Relaxed surfaces of Dy5Zn3 (I4/mcm)

Miller indices refer to the conventional cell with roughly a = 7.6 Å, c = 14.1 Å. A slab's termination, or an adsorbate's site, needn't be the most stable one. Unless it was free, the lattice is the bulk crystal's, which may come from another functional.

A (001) slab (20 Dy and 12 Zn atoms), relaxed in r2SCAN with the first 10 atoms held:
32
Lattice="7.2661 0 0 0 7.2661 0 0 0 29.0658" pbc="T T F"
Dy 4.876 1.243 13.777
Dy 1.243 2.39 13.777
Dy 6.023 4.876 13.777
Dy 2.39 6.023 13.777
Zn 0 0 15.289
Zn 3.633 3.633 15.289
Dy 2.39 1.243 16.801
Dy 6.023 2.39 16.801
Dy 1.243 4.876 16.801
Dy 4.876 6.023 16.801
Zn 0 0 7.962
Zn 3.633 3.633 7.962
Dy 4.904 1.271 9.19
Dy 1.271 2.362 9.19
Dy 5.995 4.904 9.19
Dy 2.362 5.995 9.19
Dy 0 0 11.478
Zn 2.766 0.867 11.452
Zn 6.399 2.766 11.452
Dy 3.633 3.633 11.478
Zn 0.867 4.5 11.452
Zn 4.5 6.399 11.452
Dy 0 0 19.07
Zn 4.497 0.864 19.092
Zn 0.864 2.769 19.092
Dy 3.633 3.633 19.07
Zn 6.402 4.497 19.092
Zn 2.769 6.402 19.092
Dy 2.345 1.288 21.273
Dy 5.978 2.345 21.273
Dy 1.288 4.921 21.273
Dy 4.921 5.978 21.273

A (114) slab (40 Dy and 24 Zn atoms), relaxed in r2SCAN:
64
Lattice="10.2759 0 0 5.1379 12.7922 0 0 0 27.5803" pbc="T T F"
Dy 7.71 2.228 7.927
Zn 2.567 6.006 8.077
Zn 7.71 5.203 8.415
Dy 12.841 8.95 8.688
Dy 4.938 4.159 8.913
Dy 10.482 4.156 8.919
Dy 0.682 0.639 8.977
Dy 4.448 0.642 8.966
Zn 5.037 10.552 9.439
Zn 10.356 10.551 9.432
Dy 5.813 7.492 9.647
Dy 9.603 7.489 9.646
Zn 2.574 2.954 9.869
Dy 12.833 12.154 9.961
Zn 6.425 2.183 10.626
Zn 8.98 2.182 10.63
Dy 2.571 6.11 10.766
Dy 7.698 10.786 10.881
Dy 7.709 4.936 11.273
Zn 2.549 1.05 11.435
Dy 4.328 9.364 11.946
Dy 11.087 9.372 11.939
Dy 10.216 0.041 12.27
Dy 5.158 0.057 12.256
Zn 5.158 6.404 12.349
Zn 10.264 6.406 12.349
Dy 4.341 3.481 12.479
Dy 11.068 3.476 12.478
Dy 7.713 7.974 12.956
Zn 12.825 11.73 13.074
Dy 7.7 2.154 13.503
Zn 6.472 10.728 13.79
Zn 8.942 10.729 13.79
Dy 12.852 6.511 14.077
Zn 12.865 9.727 14.506
Dy 2.563 0.691 14.624
Dy 5.935 5.184 15.101
Dy 9.484 5.189 15.102
Zn 5.117 2.261 15.231
Zn 10.287 2.259 15.231
Dy 5.118 8.608 15.325
Dy 10.336 8.624 15.311
Dy 11.085 12.093 15.634
Dy 14.603 12.085 15.641
Zn 7.727 7.615 16.146
Dy 2.567 3.729 16.307
Dy 7.716 10.671 16.7
Dy 7.705 2.555 16.814
Zn 3.851 6.482 16.954
Zn 11.572 6.483 16.95
Dy 12.857 9.304 17.619
Zn 7.702 5.711 17.711
Dy 0.673 1.176 17.934
Dy 4.463 1.172 17.933
Zn 5.057 10.906 18.148
Zn 10.377 10.905 18.141
Dy 5.828 8.023 18.614
Dy 9.594 8.026 18.604
Dy 5.337 4.506 18.667
Dy 10.069 4.509 18.661
Dy 12.849 12.507 18.892
Zn 2.566 3.462 19.165
Zn 7.709 2.659 19.504
Dy 12.842 6.437 19.654

A (103) slab (30 Dy and 18 Zn atoms), relaxed in r2SCAN with the first 19 atoms held:
48
Lattice="7.2661 0 0 -3.6331 13.2981 0 0 0 28.0897" pbc="T T F"
Dy 4.876 6.395 11.833
Zn 3.633 3.57 11.963
Dy 4.876 0.745 12.094
Dy 1.243 5.455 12.49
Zn 4.504 9.444 12.505
Dy 0 8.73 13.004
Zn 2.762 8.016 13.503
Dy -1.243 12.006 13.518
Dy 6.023 3.417 13.914
Zn 0 0.592 14.045
Dy 2.39 11.065 14.175
Dy 2.39 2.477 14.572
Zn -0.871 6.466 14.587
Dy 3.633 5.752 15.086
Zn 0.871 5.039 15.585
Dy -2.39 9.028 15.599
Dy 4.876 0.44 15.996
Zn 0 10.913 16.126
Dy 1.243 8.087 16.257
Dy -2.29 12.457 7.902
Zn 0.984 2.145 8.511
Dy 1.258 11.484 8.54
Dy 3.78 1.432 8.656
Zn 6.454 0.674 9.322
Dy 2.481 4.69 9.488
Dy -1.271 9.305 9.784
Dy 6.084 3.72 10.119
Zn 0.049 6.591 10.098
Dy 2.351 8.484 10.414
Zn -0.807 12.512 10.401
Dy 3.708 11.704 10.93
Dy 1.308 1.707 11.412
Zn 0.873 10.987 11.456
Dy -2.376 12.748 16.636
Zn 4.443 3.498 16.684
Dy -0.002 2.83 17.246
Zn 2.765 1.996 17.734
Dy -1.291 6.044 17.66
Zn 3.682 7.929 17.982
Dy 2.458 10.736 17.959
Dy 2.422 5.232 18.315
Dy -1.161 9.731 18.628
Zn 6.41 0.434 18.76
Dy 0.034 12.999 19.208
Zn -2.702 12.234 19.596
Dy 4.813 2.864 19.707
Zn 0.037 4.384 19.758
Dy 1.253 1.827 20.347

A (105) slab (40 Dy and 24 Zn atoms), relaxed in r2SCAN with the first 28 atoms held:
64
Lattice="7.2661 0 0 -3.6331 19.6984 0 0 0 28.9221" pbc="T T F"
Dy 0 5.894 12.118
Dy -1.243 19.149 12.329
Dy 1.243 11.279 12.351
Zn 2.762 5.09 12.455
Zn 0 14.068 12.821
Zn 6.395 3.346 13.187
Dy -1.243 8.987 13.313
Dy 1.243 16.857 13.291
Dy 3.633 2.543 13.524
Dy -2.39 15.798 13.735
Dy 2.39 7.928 13.757
Zn 0.871 1.74 13.861
Zn 3.633 10.717 14.226
Zn 0.871 19.694 14.592
Dy 4.876 5.636 14.718
Dy 2.39 13.506 14.696
Dy 3.633 18.891 14.929
Dy -1.243 12.448 15.14
Dy 1.243 4.578 15.162
Zn -0.871 18.088 15.266
Zn 0 7.367 15.631
Zn 2.762 16.344 15.997
Dy 6.023 2.286 16.123
Dy 1.243 10.156 16.101
Dy 0 15.541 16.334
Dy 4.876 9.098 16.545
Dy 2.39 1.228 16.567
Zn 4.504 14.738 16.671
Dy 4.963 10.617 7.938
Dy 1.257 9.536 8.378
Zn 4.618 13.424 9.138
Dy -1.313 7.215 9.21
Dy 0.134 12.675 9.171
Dy 2.339 6.283 9.614
Zn 2.824 11.83 9.623
Zn -0.816 10.151 10.393
Dy 4.892 3.89 10.601
Dy -1.145 15.701 10.637
Dy 3.7 9.305 10.767
Dy 1.273 2.893 11.01
Dy 2.452 14.621 11.046
Zn 0.868 8.448 11.111
Zn 3.692 17.422 11.626
Zn 4.491 6.711 11.796
Dy 6.017 0.435 11.889
Dy 4.943 12.394 11.902
Zn 3.697 3.99 16.787
Dy 2.492 6.795 17.352
Zn 0.822 12.988 17.408
Dy 1.278 18.634 17.524
Dy 6.141 5.621 17.839
Dy 3.637 12.205 17.805
Dy -2.394 17.631 17.922
Zn -0.847 11.28 18.128
Zn -0.008 0.643 18.254
Zn 2.792 9.533 18.806
Dy 2.326 15.226 18.922
Dy 0.058 8.711 19.078
Zn 4.59 7.877 19.287
Dy -1.196 14.261 19.291
Zn -0.007 16.954 19.526
Dy 1.2 11.694 20.24
Dy 4.887 10.53 20.639
Zn 3.693 13.169 20.584
